Relaxed structures from a DFT study of the etch step *HfF4 + HCl(g) → *HfF4-Cl + H (on 1 O) (HCl splitting its H-Cl bond) on fluorinated monoclinic HfO2(-111), with 18.3 F per nm²

They can include metastable forms and reference structures, such as a clean host or a free molecule. Learned potentials proposed many of the starting structures, and made any amorphous part.

A slab (F48Hf36O48), relaxed in r2SCAN+rVV10 with the first 48 atoms held:
132
Lattice="11.8704 0 0 -4.9449 11.0328 0 0 0 25" pbc="T T F"
F 9.338 1.95 6.002
F 3.736 5.632 6
F -1.868 9.308 6
F 6.496 1.331 6.55
F 0.893 5.012 6.549
F 7.156 8.689 6.55
F 2.478 2.904 6.79
F 8.741 6.584 6.793
F 3.136 10.257 6.793
F -0.059 2.375 6.91
F 6.208 6.051 6.912
F 0.603 9.726 6.913
F 7.902 3.656 7.112
F 2.297 7.333 7.113
F -3.308 11.009 7.113
F 10.588 0.273 7.436
F 4.982 3.952 7.436
F -0.624 7.63 7.437
O 4.238 0.622 7.831
Hf 9.644 2.478 7.787
O -1.368 4.301 7.831
Hf 4.039 6.155 7.787
O 4.898 7.978 7.832
Hf -1.566 9.832 7.787
Hf 6.326 0.195 8.047
Hf 0.721 3.875 8.045
Hf 6.986 7.552 8.046
Hf 3.796 2.488 8.232
Hf -1.809 6.166 8.234
Hf 4.457 9.844 8.233
F 8.348 0.873 8.5
F 2.743 4.551 8.499
F -2.862 8.229 8.502
Hf 0.484 0.349 8.714
Hf 6.749 4.027 8.713
Hf 1.143 7.705 8.713
F 1.806 2.053 8.871
O 5.873 2.157 8.941
F 8.072 5.729 8.873
O 0.267 5.835 8.941
F 2.467 9.407 8.875
O 6.533 9.512 8.942
O -0.677 2.062 9.205
O 5.588 5.74 9.205
O -0.017 9.419 9.206
O 8.494 3.226 9.455
O 2.889 6.904 9.455
O -2.716 10.583 9.456
O 3.811 2.913 10.171
O -1.794 6.592 10.172
O 4.471 10.269 10.172
O 6.601 0.201 10.479
O 0.996 3.879 10.478
O 7.261 7.557 10.479
O 0.211 0.251 10.816
O 6.477 3.929 10.815
O 0.871 7.606 10.816
Hf 5.504 1.972 11.088
Hf -0.102 5.65 11.089
Hf 6.164 9.327 11.089
O 4.212 0.419 11.27
Hf -0.292 2.311 11.297
O -1.394 4.097 11.268
Hf 5.973 5.988 11.298
O 4.871 7.774 11.269
Hf 0.368 9.666 11.298
O 9.632 1.684 11.536
Hf 8.53 3.47 11.513
O 4.026 5.361 11.536
Hf 2.925 7.147 11.513
O -1.579 9.039 11.536
Hf -2.681 10.825 11.513
Hf 8.343 0.131 11.717
Hf 2.737 3.808 11.716
Hf -2.868 7.486 11.717
O 1.761 1.851 11.988
O 8.026 5.529 11.989
O 2.421 9.206 11.989
O 7.244 1.902 12.33
O 1.639 5.58 12.331
O -3.967 9.258 12.332
O 4.432 2.863 12.638
O -1.174 6.541 12.639
O 5.091 10.218 12.639
O -0.263 2.55 13.353
O 6.003 6.227 13.353
O 0.397 9.904 13.353
O 2.653 0.049 13.606
O 8.918 3.727 13.606
O 3.312 7.403 13.606
F 0.171 0.049 13.941
O 2.367 3.62 13.857
F 6.437 3.727 13.939
O -3.239 7.298 13.859
F 0.831 7.404 13.941
O 3.026 10.976 13.859
Hf 1.492 1.756 14.087
Hf 7.757 5.434 14.087
Hf 2.152 9.111 14.087
F 5.497 1.214 14.314
F -0.108 4.892 14.315
F 6.157 8.569 14.315
Hf 4.446 3.283 14.573
Hf -1.16 6.961 14.575
Hf 5.105 10.639 14.575
Hf 7.519 1.897 14.769
Hf 1.915 5.575 14.765
Hf -3.692 9.253 14.768
O 9.609 1.474 14.97
Hf -1.41 3.299 15.035
O 4.004 5.151 14.968
Hf 4.855 6.976 15.036
O -1.602 8.829 14.971
Hf -0.75 10.654 15.035
F 3.253 1.828 15.378
F -2.353 5.505 15.378
F 3.913 9.182 15.378
F 0.339 2.123 15.692
F 6.604 5.8 15.692
F 0.999 9.479 15.692
F 8.316 3.388 15.908
F 2.71 7.063 15.907
F -2.896 10.744 15.907
F 5.777 2.861 16.012
F 0.169 6.54 16.014
F 6.435 10.216 16.014
F 7.358 0.752 16.26
F 1.752 4.429 16.256
F 8.016 8.107 16.259
F 4.51 0.15 16.818
F -1.095 3.825 16.818
F 5.169 7.502 16.819

A slab (ClF48HHf36O48), relaxed in r2SCAN+rVV10 with the first 48 atoms held:
134
Lattice="11.8704 0 0 -4.9449 11.0328 0 0 0 25" pbc="T T F"
F 9.338 1.95 6.002
F 3.736 5.632 6
F -1.868 9.308 6
F 6.496 1.331 6.55
F 0.893 5.012 6.549
F 7.156 8.689 6.55
F 2.478 2.904 6.79
F 8.741 6.584 6.793
F 3.136 10.257 6.793
F -0.059 2.375 6.91
F 6.208 6.051 6.912
F 0.603 9.726 6.913
F 7.902 3.656 7.112
F 2.297 7.333 7.113
F -3.308 11.009 7.113
F 10.588 0.273 7.436
F 4.982 3.952 7.436
F -0.624 7.63 7.437
O 4.238 0.622 7.831
Hf 9.644 2.478 7.787
O -1.368 4.301 7.831
Hf 4.039 6.155 7.787
O 4.898 7.978 7.832
Hf -1.566 9.832 7.787
Hf 6.326 0.195 8.047
Hf 0.721 3.875 8.045
Hf 6.986 7.552 8.046
Hf 3.796 2.488 8.232
Hf -1.809 6.166 8.234
Hf 4.457 9.844 8.233
F 8.348 0.873 8.5
F 2.743 4.551 8.499
F -2.862 8.229 8.502
Hf 0.484 0.349 8.714
Hf 6.749 4.027 8.713
Hf 1.143 7.705 8.713
F 1.806 2.053 8.871
O 5.873 2.157 8.941
F 8.072 5.729 8.873
O 0.267 5.835 8.941
F 2.467 9.407 8.875
O 6.533 9.512 8.942
O -0.677 2.062 9.205
O 5.588 5.74 9.205
O -0.017 9.419 9.206
O 8.494 3.226 9.455
O 2.889 6.904 9.455
O -2.716 10.583 9.456
O 3.81 2.912 10.174
O -1.794 6.588 10.172
O 4.472 10.271 10.171
O 6.599 0.205 10.479
O 0.998 3.879 10.484
O 7.263 7.557 10.477
O 0.211 0.25 10.816
O 6.476 3.928 10.816
O 0.871 7.604 10.815
Hf 5.502 1.973 11.092
Hf -0.1 5.649 11.09
Hf 6.162 9.328 11.088
O 4.211 0.42 11.277
Hf -0.292 2.31 11.3
O -1.393 4.096 11.27
Hf 5.972 5.989 11.294
O 4.87 7.774 11.258
Hf 0.366 9.666 11.296
O 9.631 1.684 11.536
Hf 8.53 3.47 11.514
O 4.026 5.362 11.536
Hf 2.925 7.15 11.51
O -1.581 9.039 11.532
Hf -2.682 10.824 11.514
Hf 8.342 0.131 11.715
Hf 2.739 3.807 11.723
Hf -2.868 7.486 11.715
O 1.762 1.846 11.992
O 8.025 5.529 11.987
O 2.415 9.21 11.981
O 7.244 1.904 12.335
O 1.642 5.58 12.34
O -3.969 9.257 12.335
O 4.432 2.863 12.65
O -1.171 6.545 12.637
O 5.089 10.215 12.638
O 6.007 6.244 13.347
O -0.263 2.546 13.354
O 0.39 9.892 13.353
O 2.644 0.034 13.611
O 8.917 3.731 13.605
O 3.329 7.433 13.592
F 0.165 0.046 13.938
O 2.36 3.608 13.859
F 6.433 3.741 13.932
O -3.235 7.301 13.854
F 0.838 7.398 13.943
O 3.025 10.971 13.854
Hf 1.489 1.75 14.093
Hf 7.758 5.438 14.086
Hf 2.149 9.114 14.084
F 5.495 1.197 14.297
F -0.121 4.889 14.302
F 6.155 8.573 14.318
Hf 4.449 3.286 14.585
Hf -1.159 6.963 14.574
Hf 5.101 10.638 14.575
Hf 7.514 1.895 14.767
Hf 1.902 5.559 14.763
Hf -3.688 9.261 14.755
O 3.996 5.164 14.901
O 9.606 1.473 14.963
Hf -1.413 3.296 15.035
Hf 4.848 6.982 15.008
O -1.602 8.827 14.981
Hf -0.749 10.652 15.038
F 3.258 1.822 15.377
F -2.359 5.513 15.38
F 3.914 9.177 15.388
F 0.329 2.11 15.694
F 6.593 5.801 15.685
F 0.998 9.473 15.693
F 8.324 3.383 15.907
F 2.71 7.051 15.892
F -2.901 10.747 15.909
F 5.82 2.819 15.984
F 0.171 6.525 16.01
F 6.43 10.219 16.015
F 7.375 0.726 16.246
F 1.734 4.4 16.239
F 8.002 8.109 16.245
F 4.516 0.151 16.818
F -1.088 3.836 16.812
F 5.138 7.454 16.835
H 4.805 5.876 18.048
Cl 4.401 4.667 18.237

A slab (ClF48HHf36O48), relaxed in r2SCAN+rVV10 with the first 48 atoms held:
134
Lattice="11.8704 0 0 -4.9449 11.0328 0 0 0 25" pbc="T T F"
F 9.338 1.95 6.002
F 3.736 5.632 6
F -1.868 9.308 6
F 6.496 1.331 6.55
F 0.893 5.012 6.549
F 7.156 8.689 6.55
F 2.478 2.904 6.79
F 8.741 6.584 6.793
F 3.136 10.257 6.793
F -0.059 2.375 6.91
F 6.208 6.051 6.912
F 0.603 9.726 6.913
F 7.902 3.656 7.112
F 2.297 7.333 7.113
F -3.308 11.009 7.113
F 10.588 0.273 7.436
F 4.982 3.952 7.436
F -0.624 7.63 7.437
O 4.238 0.622 7.831
Hf 9.644 2.478 7.787
O -1.368 4.301 7.831
Hf 4.039 6.155 7.787
O 4.898 7.978 7.832
Hf -1.566 9.832 7.787
Hf 6.326 0.195 8.047
Hf 0.721 3.875 8.045
Hf 6.986 7.552 8.046
Hf 3.796 2.488 8.232
Hf -1.809 6.166 8.234
Hf 4.457 9.844 8.233
F 8.348 0.873 8.5
F 2.743 4.551 8.499
F -2.862 8.229 8.502
Hf 0.484 0.349 8.714
Hf 6.749 4.027 8.713
Hf 1.143 7.705 8.713
F 1.806 2.053 8.871
O 5.873 2.157 8.941
F 8.072 5.729 8.873
O 0.267 5.835 8.941
F 2.467 9.407 8.875
O 6.533 9.512 8.942
O -0.677 2.062 9.205
O 5.588 5.74 9.205
O -0.017 9.419 9.206
O 8.494 3.226 9.455
O 2.889 6.904 9.455
O -2.716 10.583 9.456
O 3.812 2.909 10.181
O -1.795 6.589 10.175
O 4.475 10.271 10.167
O 6.6 0.203 10.481
O 1.005 3.889 10.5
O 7.263 7.558 10.485
O 0.212 0.254 10.817
O 6.473 3.927 10.819
O 0.876 7.602 10.817
Hf 5.505 1.973 11.106
Hf -0.121 5.661 11.11
Hf 6.171 9.326 11.087
O 4.214 0.42 11.279
Hf -0.286 2.322 11.305
O -1.401 4.099 11.26
Hf 5.976 5.992 11.297
O 4.865 7.777 11.258
Hf 0.365 9.665 11.29
O 9.642 1.685 11.548
Hf 8.531 3.469 11.516
O 4.02 5.359 11.538
Hf 2.933 7.152 11.493
O -1.584 9.042 11.512
Hf -2.683 10.824 11.512
Hf 8.351 0.128 11.708
Hf 2.754 3.786 11.729
Hf -2.85 7.485 11.733
O 1.764 1.851 11.992
O 8.027 5.528 11.979
O 2.423 9.202 11.983
O 7.253 1.899 12.331
O -3.969 9.259 12.339
O 1.638 5.58 12.364
O 5.087 10.203 12.629
O 4.431 2.847 12.682
O -1.156 6.56 12.658
O 6.004 6.273 13.338
O 0.378 9.855 13.345
O -0.223 2.638 13.353
O 2.627 0.028 13.587
O 8.896 3.721 13.612
O 3.257 7.367 13.605
O 3.029 10.96 13.84
F 0.136 0.085 13.916
O 2.386 3.604 13.898
F 6.43 3.749 13.917
O -3.256 7.304 13.862
Hf 1.488 1.748 14.091
Hf 7.741 5.446 14.065
Hf 2.129 9.114 14.078
F 0.811 7.373 14.15
F 5.539 1.172 14.301
F 6.141 8.582 14.314
F -0.115 5.008 14.432
Hf 4.495 3.268 14.646
Hf 2.022 5.599 14.574
Hf 5.086 10.636 14.566
Hf 7.575 1.895 14.739
Hf -1.229 6.987 14.668
Hf -3.705 9.293 14.739
O 9.673 1.491 14.881
O 4.052 5.16 14.857
O -1.65 8.889 14.946
Hf -0.756 10.672 15.03
Hf -1.393 3.342 15.057
Hf 4.863 7.002 15.058
F 3.296 1.747 15.307
F -2.427 5.474 15.382
F 3.904 9.145 15.358
F 0.37 2.176 15.702
F 6.579 5.788 15.683
F 1.016 9.552 15.689
F 8.408 3.32 15.941
F 2.759 7.004 15.906
F -2.97 10.819 15.874
F 5.971 2.768 15.96
F 6.41 10.236 16.006
F 7.517 0.702 16.221
F 1.595 4.693 16.217
F 8.005 8.138 16.232
F -0.288 6.814 16.323
F 4.457 0.124 16.835
F 5.19 7.498 16.844
F -1.083 3.826 16.851
H 2.73 4.169 17.423
Cl 3.896 3.616 17.59
